Relaxed crystal structures

CO2 (Pbcn), relaxed in r2SCAN:
{"group": "Pbcn", "cell": {"a": 4.912, "b": 6.403, "c": 5.769}, "sites": [["C", "4c", 0, 0.1486, 0.25], ["O", "8d", 0.195, 0.148, 0.3636]]}

CaI2 (Pbcn), relaxed in r2SCAN:
{"group": "Pbcn", "cell": {"a": 7.148, "b": 8.871, "c": 7.865}, "sites": [["Ca", "4c", 0, 0.1385, 0.25], ["I", "8d", 0.2454, 0.1143, 0.5786]]}
